Relaxed point defects in HfNbC (Pmn21)

Each is one defect in a periodic cell, named by the atoms that it adds and removes. Nearby atoms may have rearranged, and its site needn't be the most stable one. Unless it was free, the lattice is the bulk crystal's, which may come from another functional.

One C vacancy (C15Hf16Nb16), relaxed in r2SCAN:
47
Lattice="6.4926 -5.2116 -5.3775 6.4926 5.2116 -5.3775 6.4926 5.2116 5.3775" pbc="T T T"
Hf 11.357 -0.153 -8.107
C 9.736 -1.355 -7.099
Nb 8.113 -2.471 -6.124
Nb 11.32 2.738 -6.099
Nb 14.65 2.738 -6.099
Nb 8.108 2.75 -6.121
Hf 6.493 0.124 -5.375
Hf 12.985 0.143 -5.409
Hf 9.748 0.152 -5.412
C 8.104 -3.836 -4.393
C 8.118 1.354 -4.414
C 11.373 1.358 -4.411
C 14.597 1.358 -4.411
Nb 12.985 2.483 -3.45
Nb 6.493 -2.699 -3.387
Nb 6.493 2.457 -3.43
Nb 9.742 2.467 -3.438
Hf 4.84 -0.133 -2.745
Hf 8.145 -0.133 -2.745
Hf 11.36 -0.131 -2.712
Hf 8.12 5.059 -2.729
Hf 11.363 5.082 -2.707
Hf 14.607 5.082 -2.707
C 3.221 -1.35 -1.716
C 9.764 -1.35 -1.716
C 6.493 3.857 -1.725
C 9.741 3.857 -1.721
C 12.985 3.865 -1.715
Nb 4.868 2.746 -0.744
Nb 8.117 2.746 -0.744
Nb 11.364 2.741 -0.747
Nb 11.37 7.962 -0.743
Hf 3.255 0.14 -0.034
Hf 6.493 0.081 -0.025
Hf 9.731 0.14 -0.034
Hf 12.985 0.154 -0.029
Hf 9.73 5.363 -0.034
C 4.886 1.343 0.952
C 8.099 1.343 0.952
C 11.374 1.376 0.985
C 11.359 6.565 0.964
Nb 6.493 2.464 1.936
Nb 9.736 7.679 1.94
Nb 3.243 2.475 1.95
Nb 9.742 2.475 1.95
Hf 8.118 5.08 2.665
C 6.493 3.864 3.648
